Relaxed structures from a DFT study of these cases:
- MoO2Cl2 adsorbed on a full inhibitor layer of ethanol (bound by EtOH → C2H5O* + ½ H2; 4.2 per nm²) on bare Pt(111)
- the reaction [C2H4O]H* + MoO2Cl2 → [C2H4O]MoO2Cl* + HCl at a full inhibitor layer of ethanol (bound by EtOH → C2H5O* + ½ H2; 4.2 per nm²) on bare Pt(111)
- the reaction MoO2Cl2 → MoO2Cl* + Cl* at a full inhibitor layer of ethanol (bound by EtOH → C2H5O* + ½ H2; 4.2 per nm²) on bare Pt(111)
- MoO2Cl2 adsorbed on a full inhibitor layer of ethanol (bound by EtOH → C2H5O* + ½ H2; 4.2 per nm²), less one molecule per cell, on bare Pt(111)
- the reaction MoO2Cl2 → MoO2Cl* + Cl* at a full inhibitor layer of ethanol (bound by EtOH → C2H5O* + ½ H2; 4.2 per nm²), less one molecule per cell, on bare Pt(111)
- the reaction [C2H4O]H* + MoO2Cl2 → [C2H4O]MoO2Cl* + HCl at a full inhibitor layer of ethanol (bound by EtOH → C2H5O* + ½ H2; 4.2 per nm²), less one molecule per cell, on bare Pt(111)

They can include metastable forms and reference structures, such as a clean host or a free molecule. Learned potentials proposed many of the starting structures, and made any amorphous part.

A slab (C12Cl2H30MoO8Pt100), relaxed in r2SCAN+rVV10 with the first 50 atoms held:
153
Lattice="13.878 0 0 -6.939 12.0187 0 0 0 25" pbc="T T F"
Pt 0 1.602 6
Pt 2.776 1.602 6
Pt 5.551 1.602 6
Pt 8.327 1.602 6
Pt 11.102 1.602 6
Pt -1.388 4.006 6
Pt 1.388 4.006 6
Pt 4.163 4.006 6
Pt 6.939 4.006 6
Pt 9.715 4.006 6
Pt -2.776 6.41 6
Pt 0 6.41 6
Pt 2.776 6.41 6
Pt 5.551 6.41 6
Pt 8.327 6.41 6
Pt -4.163 8.814 6
Pt -1.388 8.814 6
Pt 1.388 8.814 6
Pt 4.163 8.814 6
Pt 6.939 8.814 6
Pt -5.551 11.217 6
Pt -2.776 11.217 6
Pt 0 11.217 6
Pt 2.776 11.217 6
Pt 5.551 11.217 6
Pt 1.388 0.801 8.266
Pt 4.163 0.801 8.266
Pt 6.939 0.801 8.266
Pt 9.715 0.801 8.266
Pt 12.49 0.801 8.266
Pt 0 3.205 8.266
Pt 2.776 3.205 8.266
Pt 5.551 3.205 8.266
Pt 8.327 3.205 8.266
Pt 11.102 3.205 8.266
Pt -1.388 5.609 8.266
Pt 1.388 5.609 8.266
Pt 4.163 5.609 8.266
Pt 6.939 5.609 8.266
Pt 9.715 5.609 8.266
Pt -2.776 8.012 8.266
Pt 0 8.012 8.266
Pt 2.776 8.012 8.266
Pt 5.551 8.012 8.266
Pt 8.327 8.012 8.266
Pt -4.163 10.416 8.266
Pt -1.388 10.416 8.266
Pt 1.388 10.416 8.266
Pt 4.163 10.416 8.266
Pt 6.939 10.416 8.266
Pt 0.013 0.018 10.528
Pt 5.551 0.026 10.545
Pt 8.321 0.005 10.498
Pt 11.105 0.001 10.485
Pt -1.361 2.391 10.541
Pt 1.384 2.4 10.53
Pt 4.17 2.405 10.531
Pt 6.923 2.392 10.536
Pt 9.716 2.418 10.533
Pt 0.002 4.811 10.496
Pt 2.779 4.824 10.534
Pt 5.567 4.808 10.497
Pt 8.359 4.794 10.547
Pt 11.099 4.79 10.526
Pt -4.155 7.21 10.501
Pt -1.373 7.226 10.524
Pt 1.407 7.203 10.537
Pt 4.154 7.198 10.522
Pt 6.949 7.221 10.532
Pt -2.753 9.609 10.536
Pt -0.015 9.615 10.531
Pt 2.773 9.616 10.489
Pt 5.574 9.6 10.515
Pt 8.317 9.608 10.529
Pt -4.155 12.014 10.499
Pt 4.16 8.834 12.748
Pt 5.554 11.22 12.741
Pt 2.767 1.611 12.78
Pt 8.336 1.601 12.787
Pt 11.111 1.594 12.769
Pt -1.36 4.014 12.768
Pt 1.403 4.002 12.778
Pt 4.155 4.022 12.779
Pt 6.949 4.017 12.757
Pt -2.76 6.412 12.758
Pt 0.017 6.404 12.779
Pt 5.561 6.417 12.766
Pt 8.344 6.416 12.787
Pt -4.154 8.806 12.772
Pt 1.394 8.827 12.769
Pt -5.528 11.211 12.775
Pt -2.772 11.219 12.774
Pt 0.007 11.225 12.789
Pt 2.771 11.226 12.773
Pt -0.003 1.585 13.017
Pt 5.546 1.621 13.001
Pt 9.753 4.005 13.037
Pt 2.795 6.434 13.004
Pt -1.356 8.811 13.005
Pt 6.945 8.833 12.999
C -0.044 1.407 15.124
C 5.4 1.804 15.055
C 10.027 3.82 15.078
C 2.946 6.709 15.076
C -1.487 8.628 15.087
C 6.74 8.878 15.075
H -3.303 9.252 15.107
H 4.952 9.622 15.084
H 4.523 2.446 15.207
H 8.638 2.438 15.212
H 10.805 3.054 15.151
H -1.784 7.573 15.158
H 2.569 7.73 15.17
H 0.882 0.843 15.286
H 6.323 7.885 15.26
H 5.911 11.771 15.411
H -2.573 11.985 15.438
O 12.722 0.714 15.538
O 6.539 2.468 15.534
H 0.869 3.308 15.472
H -0.902 3.351 15.483
H -2.474 5.392 15.456
O 7.293 5.525 15.543
H 1.08 5.735 15.523
O 4.274 6.733 15.464
H 0.551 8.172 15.521
O 5.817 9.867 15.46
H 8.725 8.307 15.596
O -2.476 9.466 15.574
H 0.184 9.901 15.59
H -5.406 10.074 15.55
H -0.815 11.858 15.554
O 8.861 3.26 15.692
H 2.499 4.686 15.651
H 9.711 5.883 15.659
C 5.27 0.484 15.762
C -0.025 2.763 15.766
C 10.422 5.071 15.811
C 2.127 5.697 15.83
H 4.533 5.85 15.795
C -0.201 8.905 15.811
C 8.023 9.113 15.817
Mo 6.828 4.13 16.385
O 5.155 4.405 16.693
H 5.204 0.657 16.842
H -0.022 2.639 16.855
H 10.489 4.854 16.884
H 2.195 5.904 16.906
H -0.377 8.829 16.89
H 7.818 9.112 16.893
H 3.875 3.358 17.415
Cl 2.969 2.528 17.854
Cl 7.724 4.102 18.467

A slab (C12ClH29MoO8Pt100), relaxed in r2SCAN+rVV10 with the first 50 atoms held:
151
Lattice="13.878 0 0 -6.939 12.0187 0 0 0 25" pbc="T T F"
Pt 0 1.602 6
Pt 2.776 1.602 6
Pt 5.551 1.602 6
Pt 8.327 1.602 6
Pt 11.102 1.602 6
Pt -1.388 4.006 6
Pt 1.388 4.006 6
Pt 4.163 4.006 6
Pt 6.939 4.006 6
Pt 9.715 4.006 6
Pt -2.776 6.41 6
Pt 0 6.41 6
Pt 2.776 6.41 6
Pt 5.551 6.41 6
Pt 8.327 6.41 6
Pt -4.163 8.814 6
Pt -1.388 8.814 6
Pt 1.388 8.814 6
Pt 4.163 8.814 6
Pt 6.939 8.814 6
Pt -5.551 11.217 6
Pt -2.776 11.217 6
Pt 0 11.217 6
Pt 2.776 11.217 6
Pt 5.551 11.217 6
Pt 1.388 0.801 8.266
Pt 4.163 0.801 8.266
Pt 6.939 0.801 8.266
Pt 9.715 0.801 8.266
Pt 12.49 0.801 8.266
Pt 0 3.205 8.266
Pt 2.776 3.205 8.266
Pt 5.551 3.205 8.266
Pt 8.327 3.205 8.266
Pt 11.102 3.205 8.266
Pt -1.388 5.609 8.266
Pt 1.388 5.609 8.266
Pt 4.163 5.609 8.266
Pt 6.939 5.609 8.266
Pt 9.715 5.609 8.266
Pt -2.776 8.012 8.266
Pt 0 8.012 8.266
Pt 2.776 8.012 8.266
Pt 5.551 8.012 8.266
Pt 8.327 8.012 8.266
Pt -4.163 10.416 8.266
Pt -1.388 10.416 8.266
Pt 1.388 10.416 8.266
Pt 4.163 10.416 8.266
Pt 6.939 10.416 8.266
Pt 0.014 0.021 10.525
Pt 2.787 0.005 10.497
Pt 5.554 0.048 10.548
Pt 8.313 0.013 10.496
Pt -1.353 2.394 10.536
Pt 1.388 2.409 10.531
Pt 4.179 2.416 10.535
Pt 9.72 2.414 10.524
Pt 0.011 4.829 10.49
Pt 2.788 4.835 10.53
Pt 5.589 4.801 10.516
Pt 11.106 4.793 10.514
Pt -1.386 7.239 10.515
Pt 1.399 7.221 10.529
Pt 4.155 7.198 10.506
Pt -2.766 9.616 10.529
Pt -0.037 9.631 10.537
Pt 2.762 9.62 10.486
Pt 5.572 9.599 10.507
Pt 8.313 9.613 10.527
Pt 4.163 12.012 10.479
Pt 6.937 2.417 10.561
Pt 8.358 4.794 10.57
Pt 6.96 7.217 10.552
Pt 9.69 7.192 10.551
Pt 5.522 6.435 12.73
Pt 4.151 8.844 12.733
Pt 5.553 11.22 12.741
Pt 2.78 1.632 12.778
Pt 8.34 1.609 12.789
Pt 11.133 1.573 12.754
Pt -1.317 4.017 12.755
Pt 1.411 4.025 12.773
Pt 4.153 4.048 12.771
Pt -2.73 6.42 12.75
Pt 0.008 6.433 12.779
Pt -4.16 8.836 12.761
Pt 1.358 8.865 12.763
Pt -5.522 11.226 12.771
Pt 2.764 11.234 12.77
Pt -2.766 11.258 12.776
Pt -0.006 11.253 12.804
Pt 6.969 4.022 12.894
Pt 8.35 6.393 12.889
Pt 0.012 1.585 13.016
Pt 5.56 1.659 13.027
Pt 9.841 3.976 12.98
Pt 2.758 6.479 12.999
Pt -1.391 8.835 13.023
Pt 6.929 8.855 12.991
O 7.926 6.002 14.86
C 10.18 3.729 15.011
C 2.692 6.936 15.05
H -3.349 9.683 15.046
C -0.004 1.337 15.108
C 5.416 2.016 15.109
H 4.483 2.6 15.15
H 10.863 2.875 15.077
H -2.232 7.735 15.142
H 1.989 7.769 15.071
C -1.702 8.695 15.093
C 6.737 8.9 15.074
H 0.819 0.622 15.229
H 8.674 2.488 15.211
H 6.444 7.864 15.268
H 4.878 9.327 15.339
H -2.158 5.162 15.369
H 5.715 11.868 15.369
H 4.451 0.149 15.534
O 12.673 0.81 15.541
H 1.209 3.059 15.481
Mo 6.979 4.637 15.541
H 1.205 5.464 15.51
O 3.904 7.441 15.487
H 8.792 8.537 15.516
O -2.504 9.736 15.527
O 5.729 9.78 15.476
H -5.532 10.267 15.52
O 6.469 2.751 15.56
O 8.949 3.342 15.597
H -0.532 3.368 15.596
O 5.395 5.259 15.644
H 4.513 6.677 15.617
H 6.211 0.092 15.676
H 2.869 4.886 15.718
H 10.084 5.793 15.658
H 0.118 7.767 15.681
H 0.201 9.544 15.662
C 5.328 0.71 15.85
C 0.256 2.642 15.805
C 10.727 4.919 15.752
C 2.208 5.745 15.838
C 8.015 9.256 15.779
C -0.432 8.684 15.889
H 10.806 4.663 16.815
H 5.255 0.919 16.923
H 0.287 2.465 16.886
H 2.177 6.014 16.901
H 7.848 9.211 16.861
H -0.685 8.709 16.955
Cl 7.624 4.835 17.764

A slab (C12H30O6Pt100), relaxed in r2SCAN+rVV10 with the first 50 atoms held:
148
Lattice="13.878 0 0 -6.939 12.0187 0 0 0 25" pbc="T T F"
Pt 0 1.602 6
Pt 2.776 1.602 6
Pt 5.551 1.602 6
Pt 8.327 1.602 6
Pt 11.102 1.602 6
Pt -1.388 4.006 6
Pt 1.388 4.006 6
Pt 4.163 4.006 6
Pt 6.939 4.006 6
Pt 9.715 4.006 6
Pt -2.776 6.41 6
Pt 0 6.41 6
Pt 2.776 6.41 6
Pt 5.551 6.41 6
Pt 8.327 6.41 6
Pt -4.163 8.814 6
Pt -1.388 8.814 6
Pt 1.388 8.814 6
Pt 4.163 8.814 6
Pt 6.939 8.814 6
Pt -5.551 11.217 6
Pt -2.776 11.217 6
Pt 0 11.217 6
Pt 2.776 11.217 6
Pt 5.551 11.217 6
Pt 1.388 0.801 8.266
Pt 4.163 0.801 8.266
Pt 6.939 0.801 8.266
Pt 9.715 0.801 8.266
Pt 12.49 0.801 8.266
Pt 0 3.205 8.266
Pt 2.776 3.205 8.266
Pt 5.551 3.205 8.266
Pt 8.327 3.205 8.266
Pt 11.102 3.205 8.266
Pt -1.388 5.609 8.266
Pt 1.388 5.609 8.266
Pt 4.163 5.609 8.266
Pt 6.939 5.609 8.266
Pt 9.715 5.609 8.266
Pt -2.776 8.012 8.266
Pt 0 8.012 8.266
Pt 2.776 8.012 8.266
Pt 5.551 8.012 8.266
Pt 8.327 8.012 8.266
Pt -4.163 10.416 8.266
Pt -1.388 10.416 8.266
Pt 1.388 10.416 8.266
Pt 4.163 10.416 8.266
Pt 6.939 10.416 8.266
Pt 0.005 0.02 10.525
Pt 2.776 0.002 10.49
Pt 5.549 0.031 10.528
Pt 8.327 0.001 10.483
Pt 11.109 0.003 10.487
Pt -1.363 2.4 10.55
Pt 1.375 2.405 10.534
Pt 4.163 2.411 10.536
Pt 6.92 2.403 10.534
Pt 9.723 2.42 10.522
Pt -0.009 4.815 10.505
Pt 2.775 4.825 10.546
Pt 5.561 4.806 10.502
Pt 8.349 4.796 10.538
Pt 11.096 4.797 10.538
Pt -4.156 7.207 10.504
Pt -1.378 7.233 10.544
Pt 1.406 7.194 10.541
Pt 4.155 7.19 10.531
Pt 6.949 7.221 10.531
Pt -2.757 9.61 10.527
Pt -0.007 9.602 10.516
Pt 2.782 9.606 10.49
Pt 5.576 9.596 10.522
Pt 8.32 9.605 10.527
Pt 0.004 11.235 12.743
Pt 5.551 11.206 12.746
Pt 2.756 1.622 12.776
Pt 8.332 1.599 12.754
Pt 11.102 1.598 12.778
Pt -1.391 4.016 12.793
Pt 1.385 4.005 12.782
Pt 4.157 4.018 12.794
Pt 6.945 4.021 12.782
Pt -2.765 6.415 12.783
Pt 0.007 6.412 12.785
Pt 5.579 6.403 12.769
Pt 8.348 6.415 12.79
Pt -4.142 8.808 12.77
Pt 1.404 8.825 12.774
Pt 4.176 8.821 12.754
Pt -5.539 11.219 12.76
Pt -2.793 11.231 12.754
Pt 2.78 11.217 12.764
Pt -0.025 1.579 13.026
Pt 5.542 1.614 12.998
Pt 9.707 3.987 13.018
Pt 2.788 6.445 13.024
Pt 6.959 8.822 13.006
Pt -1.367 8.852 13.004
C -1.289 9.188 15.048
C -0.083 1.308 15.115
C 5.603 1.682 15.079
C 9.602 3.777 15.109
C 2.858 6.716 15.082
C 6.919 8.86 15.091
H 0.556 9.816 15.086
H 0.825 0.71 15.263
H 5.654 2.755 15.284
H 10.233 2.89 15.252
H 4.77 6.474 15.271
H 2.183 7.555 15.269
H 6.757 7.801 15.322
H -2.248 9.652 15.292
H 3.48 1.536 15.397
H 8.06 2.618 15.38
H -4.836 8.774 15.405
H 5.032 9.126 15.385
O -0.308 10.16 15.379
H -5.497 10.416 15.426
H 5.822 11.689 15.358
H 6.763 0.167 15.471
O 12.665 0.628 15.521
O 6.805 1.139 15.543
H 0.887 3.164 15.535
O 8.305 3.552 15.524
H -2.715 5.196 15.47
O 4.127 7.166 15.5
H -0.153 7.409 15.534
O 5.848 9.632 15.549
H -2.62 12 15.477
H -0.882 3.259 15.557
H 3.051 4.616 15.576
H 1.392 5.233 15.559
H 9.525 5.874 15.578
H -1.905 7.219 15.623
C 4.398 1.043 15.728
C 8.187 9.379 15.717
C -0.022 2.636 15.816
C 10.142 4.999 15.797
C 2.422 5.477 15.823
C -1.083 7.907 15.82
H 4.487 1.141 16.817
H 8.089 9.333 16.808
H -0.028 2.468 16.9
H 10.135 4.828 16.88
H 2.484 5.664 16.902
H -1.049 8.134 16.892
